Relaxed structures: Im-3m Na(110) on Pm-3m HoHg(110)

6 cells of Na(110) on 4 of HoHg(110), with [1-1-1] along [001]; the film is strained by +1.0% and +1.0% in the plane and −0.6% along its normal. The learned potential PET-MAD placed the film on the substrate, for up to three pairs of terminations. DFT then relaxed up to 6 Å on each side of the interface, with the rest of the substrate held and the rest of the film rigid, and the same atoms of each slab alone.

The interface (Hg20Ho20Na24), relaxed in r2SCAN+rVV10:
64
Lattice="7.32 0 0 0 10.352 0 0 0 35.84" pbc="T T F"
Hg 1.825 2.58 6.824
Hg 5.485 2.58 6.824
Ho 3.658 5.166 6.84
Ho 7.318 5.166 6.84
Hg 1.825 7.756 6.824
Hg 5.485 7.756 6.824
Ho 3.658 10.342 6.84
Ho 7.318 10.342 6.84
Hg 1.828 5.172 9.45
Hg 5.488 5.172 9.45
Hg 1.828 10.348 9.45
Hg 5.488 10.348 9.45
Ho 0.003 2.581 9.477
Ho 3.663 2.581 9.477
Ho 0.003 7.757 9.477
Ho 3.663 7.757 9.477
Ho 0 0 12.108
Ho 3.66 0 12.108
Hg 1.83 2.588 12.108
Hg 5.49 2.588 12.108
Ho 0 5.176 12.108
Ho 3.66 5.176 12.108
Hg 1.83 7.764 12.108
Hg 5.49 7.764 12.108
Hg 1.834 0.003 14.66
Hg 5.493 0.004 14.659
Ho 0.001 2.589 14.735
Ho 3.661 2.59 14.734
Hg 1.827 5.175 14.66
Hg 5.488 5.175 14.66
Ho 0 7.766 14.756
Ho 3.66 7.764 14.758
Ho 3.637 5.182 17.236
Ho 7.297 5.19 17.235
Ho 0.029 10.341 17.234
Ho 3.689 10.35 17.233
Hg 1.828 2.591 17.259
Hg 5.497 2.59 17.26
Hg 1.837 7.764 17.34
Hg 5.486 7.765 17.342
Na 0.004 2.577 19.902
Na 3.664 2.574 19.902
Na 2.101 9.385 20.246
Na 5.758 9.393 20.249
Na 1.591 6.079 20.263
Na 5.251 6.083 20.262
Na 1.153 0.878 23.099
Na 4.812 0.879 23.103
Na 2.58 4.266 23.115
Na 6.239 4.265 23.115
Na 0.028 7.749 23.186
Na 3.688 7.749 23.188
Na 0.035 2.572 26.068
Na 3.695 2.572 26.068
Na 1.255 6.022 26.068
Na 4.915 6.022 26.068
Na 2.475 9.473 26.068
Na 6.135 9.473 26.068
Na 1.255 0.85 29.005
Na 4.915 0.85 29.005
Na 2.475 4.301 29.005
Na 6.135 4.301 29.005
Na 0.035 7.752 29.005
Na 3.695 7.752 29.005

The strained slab of Im-3m Na(110) alone (Na24), relaxed in r2SCAN+rVV10:
24
Lattice="7.32 0 0 0 10.352 0 0 0 22.4" pbc="T T F"
Na 2.502 9.485 6.807
Na 6.162 9.467 6.808
Na 0.056 2.571 6.863
Na 3.732 2.575 6.859
Na 1.277 6.025 6.86
Na 4.942 6.024 6.874
Na 1.286 0.842 9.725
Na 4.941 0.838 9.719
Na 2.492 4.306 9.723
Na 6.147 4.301 9.741
Na 0.068 7.754 9.703
Na 3.723 7.755 9.715
Na 0.038 2.567 12.656
Na 3.698 2.567 12.656
Na 1.258 6.018 12.656
Na 4.918 6.018 12.656
Na 2.478 9.468 12.656
Na 6.138 9.468 12.656
Na 1.258 0.846 15.593
Na 4.918 0.846 15.593
Na 2.478 4.296 15.593
Na 6.138 4.296 15.593
Na 0.038 7.747 15.593
Na 3.698 7.747 15.593
